Relaxed point defects in Mn5Sc3Ti4O16 (Pm)

Each is one defect in a periodic cell, named by the atoms that it adds and removes. Nearby atoms may have rearranged, and its site needn't be the most stable one. Unless it was free, the lattice is the bulk crystal's, which may come from another functional.

One O vacancy (Mn20O63Sc12Ti16, net moment 48 μB), relaxed in r2SCAN:
111
Lattice="-12.2387 0 -0.015 -6.1238 6.1515 8.6686 6.1238 6.1515 -8.6686" pbc="T T T"
Mn -0.02 6.15 -7.55
Mn -6.143 6.185 -7.561
O -0.02 4.545 -6.3
O -6.149 4.556 -6.266
O -6.133 7.757 -6.303
O -0.01 7.771 -6.275
Mn -3.024 6.152 -5.389
Mn 3.081 6.165 -5.414
O -7.485 3.09 -4.345
O -4.741 3.099 -4.262
O 1.401 3.109 -4.283
Ti -6.096 4.583 -4.345
Ti 0.073 4.563 -4.31
Ti 0.054 7.77 -4.34
O -1.322 6.143 -4.174
O -7.474 6.174 -4.216
O -4.753 6.165 -4.22
O 1.376 6.164 -4.248
Ti -6.12 7.694 -4.193
O 1.425 9.248 -4.25
Mn -9.171 3.071 -3.18
Mn -3.026 3.08 -3.185
Mn -9.08 9.188 -3.195
Mn -3.094 9.203 -3.215
O -0.023 4.716 -2.283
O -6.138 4.805 -2.32
O 0.021 7.526 -2.321
O -9.209 4.825 -2.158
O -3.064 4.824 -2.153
Ti -1.514 6.128 -2.208
Ti 1.482 6.093 -2.236
Ti -7.564 6.282 -2.2
Ti -4.692 6.26 -2.202
O -9.202 7.472 -2.128
O -3.055 7.491 -2.123
Mn -6.149 9.012 -1.231
Mn -0.016 3.043 -1.108
Mn -6.142 3.103 -1.135
Mn -0.022 9.194 -1.114
O -10.66 6.142 -0.192
O -7.771 6.155 -0.184
O -4.508 6.159 -0.174
O -1.613 6.154 -0.218
Sc -9.228 1.532 -0.022
Sc -3.104 1.538 -0.028
O -10.591 3.061 -0.013
O -4.481 3.078 -0.023
Sc -9.218 4.609 -0.036
Sc -3.091 4.604 -0.039
Sc -9.234 7.678 -0.006
Sc -3.087 7.686 0.001
O -10.605 9.227 0.003
O -4.498 9.207 -0.037
Sc -9.216 10.748 -0.03
Sc -3.129 10.75 -0.033
O -7.779 3.074 0.074
O -1.665 3.062 0.07
O -7.775 9.217 0.065
O -1.667 9.231 0.098
Mn -12.26 6.15 1.107
Mn -6.149 6.148 1.094
O -3.028 1.626 2.049
O -3.01 4.535 2.044
O -3.039 10.692 2.045
O -9.125 1.608 2.059
O -9.155 4.528 2.057
O -9.154 7.786 2.072
O -3.022 7.78 2.077
Mn -4.601 9.238 2.131
O -9.146 10.696 2.051
Mn -10.717 3.043 2.167
Sc -13.746 3.06 2.18
Sc -7.671 3.095 2.193
Mn -4.563 3.098 2.153
Mn -10.695 9.246 2.151
Sc -7.664 9.249 2.181
Sc -1.575 9.246 2.193
O -6.139 4.541 2.381
O -12.262 4.569 2.364
O -12.272 7.781 2.397
O -6.145 7.762 2.377
Mn -3.027 6.135 3.263
Mn -9.123 6.153 3.255
O -13.565 3.119 4.278
O -7.499 3.077 4.325
Ti -12.173 4.635 4.344
Ti -12.192 7.795 4.322
Ti -6.078 7.75 4.311
O -7.487 9.236 4.307
O -10.932 3.135 4.362
Ti -6.043 4.549 4.362
O -4.743 6.148 4.415
O -10.871 6.195 4.412
O -13.558 6.148 4.484
O -7.448 6.132 4.493
O -12.244 7.547 6.339
O -6.099 7.526 6.344
O -12.272 4.717 6.392
O -6.143 4.717 6.387
Ti -10.785 6.111 6.435
Ti -4.65 6.108 6.432
O -15.312 4.817 6.51
O -9.235 4.813 6.505
Ti -13.744 6.141 6.478
Ti -7.637 6.142 6.46
O -15.292 7.465 6.516
O -9.2 7.472 6.517
O -13.861 6.147 8.443
O -7.759 6.134 8.443
O -16.768 6.137 8.476
O -10.665 6.151 8.467
